Relaxed surfaces of Y5Ni2Rh3 (R-3m)

Miller indices refer to the conventional cell with roughly a = 4.8 Å, c = 29.5 Å. A slab's termination, or an adsorbate's site, needn't be the most stable one. Unless it was free, the lattice is the bulk crystal's, which may come from another functional.

A (0001) slab (8 Ni, 12 Rh and 20 Y atoms), relaxed in r2SCAN with the first 22 atoms held:
40
Lattice="4.808 0 0 0 8.3276 0 0 0 34.9577" pbc="T T F"
Y 0 0 12.56
Y 2.404 4.164 12.56
Ni 0 2.776 13.517
Ni 2.404 6.94 13.517
Y 2.404 1.388 14.52
Y 0 5.552 14.52
Rh 0 0 15.498
Rh 2.404 4.164 15.498
Y 0 2.776 16.476
Y 2.404 6.94 16.476
Ni 2.404 1.388 17.479
Ni 0 5.552 17.479
Y 0 0 18.435
Y 2.404 4.164 18.435
Rh 0 2.776 19.412
Rh 2.404 6.94 19.412
Y 2.404 1.388 20.412
Y 0 5.552 20.412
Rh 0 0 21.412
Rh 2.404 4.164 21.412
Y 0 2.776 22.389
Y 2.404 6.94 22.389
Ni 0 2.776 8.24
Y 2.404 1.41 8.582
Y 0 5.518 8.596
Rh 2.404 4.172 9.59
Rh 0 8.323 9.646
Y 2.404 6.938 10.58
Y 0 2.777 10.688
Rh 0 5.573 11.534
Rh 2.404 1.369 11.581
Ni 2.404 1.411 23.393
Ni 0 5.519 23.464
Y 0 8.326 24.263
Y 2.404 4.162 24.355
Rh 0 2.782 25.273
Rh 2.404 6.926 25.323
Y 0 5.592 26.342
Y 2.404 1.357 26.37
Ni 0 0.01 26.72

A (0001) slab (4 Ni, 6 Rh and 10 Y atoms), relaxed in r2SCAN with the first 10 atoms held:
20
Lattice="4.808 0 0 -2.404 4.1638 0 0 0 34.0016" pbc="T T F"
Ni 2.404 1.388 12.56
Y 0 0 13.564
Rh 0 2.776 14.542
Y 2.404 1.388 15.52
Ni 0 0 16.523
Y 0 2.776 17.479
Rh 2.404 1.388 18.456
Y 0 0 19.456
Rh 0 2.776 20.456
Y 2.404 1.388 21.433
Y 0 0 7.705
Rh 0 2.776 8.729
Y 2.404 1.388 9.65
Rh 0 0 10.567
Y 0 2.776 11.602
Ni 0 0 22.426
Y 0 2.776 23.341
Rh 2.404 1.388 24.411
Y 0 0 25.45
Ni 0 2.776 25.795

A (10-17) slab (16 Ni, 24 Rh and 40 Y atoms), relaxed in r2SCAN:
80
Lattice="4.808 0 0 0 27.6405 0 0 0 28.3135" pbc="T T F"
Y 0 8.445 7.828
Y 0 11.93 8.112
Rh 2.404 10.113 8.24
Rh 2.404 13.629 8.667
Y 0 15.361 8.67
Ni 2.404 17.028 9.325
Y 0 18.794 9.292
Y 2.404 4.945 9.435
Ni 0 3.83 9.618
Rh 0 6.634 9.88
Rh 2.404 20.464 9.946
Y 0 22.168 9.962
Y 2.404 8.258 10.216
Ni 0 9.925 10.193
Y 2.404 11.612 10.569
Ni 2.404 23.811 10.634
Y 0 25.559 10.585
Rh 0 13.277 10.748
Y 0 1.363 11.019
Y 2.404 14.971 11.083
Rh 2.404 27.146 11.155
Rh 0 16.705 11.271
Rh 2.404 3.01 11.557
Y 2.404 18.381 11.703
Ni 0 20.08 11.893
Y 0 4.642 11.987
Ni 2.404 6.195 12.226
Y 2.404 21.726 12.409
Y 0 7.937 12.515
Rh 0 23.439 12.535
Rh 2.404 9.586 12.811
Y 0 11.265 12.935
Y 2.404 25.103 13.021
Ni 0 26.849 13.104
Ni 2.404 12.892 13.24
Y 0 14.617 13.433
Y 2.404 0.818 13.538
Rh 2.404 16.242 13.73
Rh 0 2.449 13.843
Y 0 17.994 14.024
Y 2.404 4.128 14.289
Rh 2.404 19.672 14.47
Rh 0 5.879 14.584
Y 0 21.303 14.775
Y 2.404 7.504 14.881
Ni 0 9.229 15.073
Ni 2.404 22.913 15.209
Y 0 24.659 15.293
Y 2.404 10.856 15.379
Rh 0 12.535 15.502
Y 2.404 14.184 15.798
Rh 2.404 26.323 15.778
Y 0 0.395 15.904
Ni 0 15.926 16.088
Y 2.404 17.48 16.327
Ni 2.404 2.041 16.42
Y 0 3.74 16.611
Rh 0 19.112 16.757
Rh 2.404 5.417 17.043
Y 0 7.15 17.231
Rh 0 22.616 17.158
Y 2.404 20.758 17.294
Rh 2.404 8.844 17.566
Y 0 10.51 17.744
Y 2.404 24.203 17.728
Ni 0 25.95 17.68
Ni 2.404 12.196 18.121
Y 0 13.863 18.097
Rh 0 1.658 18.367
Rh 2.404 15.487 18.434
Y 2.404 27.593 18.351
Ni 2.404 18.291 18.695
Y 0 17.176 18.878
Y 2.404 3.327 19.022
Ni 0 5.093 18.989
Y 2.404 6.761 19.644
Rh 0 8.492 19.646
Rh 0 12.009 20.074
Y 2.404 10.191 20.202
Y 2.404 13.676 20.485

A (10-14) slab (12 Ni, 18 Rh and 30 Y atoms), relaxed in r2SCAN:
60
Lattice="4.808 0 0 0 22.5768 0 0 0 25.44" pbc="T T F"
Y 2.404 8.506 7.737
Y 2.404 19.794 7.737
Ni 2.404 3.356 8.228
Ni 2.404 14.644 8.228
Y 0 4.614 8.325
Y 0 15.903 8.325
Rh 0 9.967 8.527
Rh 0 21.256 8.527
Y 2.404 0.616 8.835
Y 2.404 11.904 8.835
Rh 2.404 6.13 9.213
Rh 2.404 17.418 9.213
Rh 0 2.143 9.782
Rh 0 13.431 9.782
Y 0 7.624 9.945
Y 0 18.913 9.945
Ni 2.404 9.264 10.385
Ni 2.404 20.552 10.385
Y 2.404 3.612 10.68
Y 2.404 14.901 10.68
Y 0 10.804 11.128
Y 0 22.093 11.128
Ni 0 5.11 11.319
Ni 0 16.398 11.319
Rh 2.404 0.962 11.84
Rh 2.404 12.251 11.84
Y 2.404 6.638 12.109
Y 2.404 17.926 12.109
Y 0 2.547 12.72
Rh 0 8.191 12.72
Y 0 13.835 12.72
Rh 0 19.48 12.72
Y 2.404 9.745 13.331
Y 2.404 21.033 13.331
Rh 2.404 4.132 13.6
Rh 2.404 15.42 13.6
Ni 0 11.273 14.121
Ni 0 22.561 14.121
Y 0 5.578 14.312
Y 0 16.867 14.312
Y 2.404 1.482 14.76
Y 2.404 12.77 14.76
Ni 2.404 7.119 15.055
Ni 2.404 18.407 15.055
Y 0 8.758 15.495
Y 0 20.047 15.495
Rh 0 2.951 15.658
Rh 0 14.24 15.658
Rh 2.404 10.253 16.227
Rh 2.404 21.541 16.227
Y 2.404 4.478 16.605
Y 2.404 15.767 16.605
Rh 0 6.415 16.913
Rh 0 17.704 16.913
Y 0 0.48 17.115
Y 0 11.768 17.115
Ni 2.404 1.739 17.212
Ni 2.404 13.027 17.212
Y 2.404 7.877 17.703
Y 2.404 19.165 17.703

A (10-11) slab (12 Ni, 18 Rh and 30 Y atoms), relaxed in r2SCAN:
60
Lattice="4.808 0 0 0 19.8527 0 0 0 27.6688" pbc="T T F"
Y 0 5.398 7.801
Y 0 19.481 8.447
Ni 0 2.591 8.482
Y 2.404 9.376 8.471
Ni 2.404 12.096 8.608
Rh 2.404 6.412 9.023
Y 0 13.466 9.133
Rh 0 16.696 9.086
Y 2.404 3.403 9.275
Rh 0 10.525 9.716
Rh 2.404 0.527 9.793
Y 2.404 17.414 9.979
Y 0 7.655 10.206
Rh 0 4.684 10.522
Rh 2.404 14.471 10.531
Y 0 1.756 11.038
Y 2.404 11.66 11.031
Ni 0 18.683 11.173
Ni 2.404 8.759 11.309
Y 0 15.758 11.7
Y 2.404 5.808 11.788
Ni 0 12.911 12.102
Ni 2.404 2.936 12.228
Y 0 9.922 12.622
Y 2.404 19.809 12.557
Rh 0 7.015 13.045
Rh 2.404 16.941 12.965
Y 2.404 14.031 13.397
Y 0 4.088 13.485
Rh 0 1.164 13.834
Rh 2.404 11.091 13.834
Y 0 18.094 14.184
Y 2.404 8.151 14.272
Rh 0 15.167 14.623
Rh 2.404 5.241 14.703
Y 0 12.26 15.047
Y 2.404 2.372 15.112
Ni 2.404 19.246 15.441
Ni 0 9.271 15.567
Y 2.404 16.374 15.88
Y 0 6.423 15.968
Ni 2.404 13.422 16.36
Ni 0 3.498 16.496
Y 0 0.573 16.63
Y 2.404 10.521 16.638
Rh 2.404 7.711 17.138
Rh 0 17.498 17.146
Y 0 14.527 17.463
Y 2.404 4.768 17.69
Rh 2.404 1.802 17.876
Rh 0 11.656 17.953
Y 2.404 18.779 18.394
Y 0 8.715 18.536
Rh 0 5.486 18.583
Rh 2.404 15.769 18.645
Ni 2.404 10.086 19.06
Y 0 2.701 19.222
Y 2.404 12.805 19.198
Ni 0 19.59 19.186
Y 0 16.784 19.868
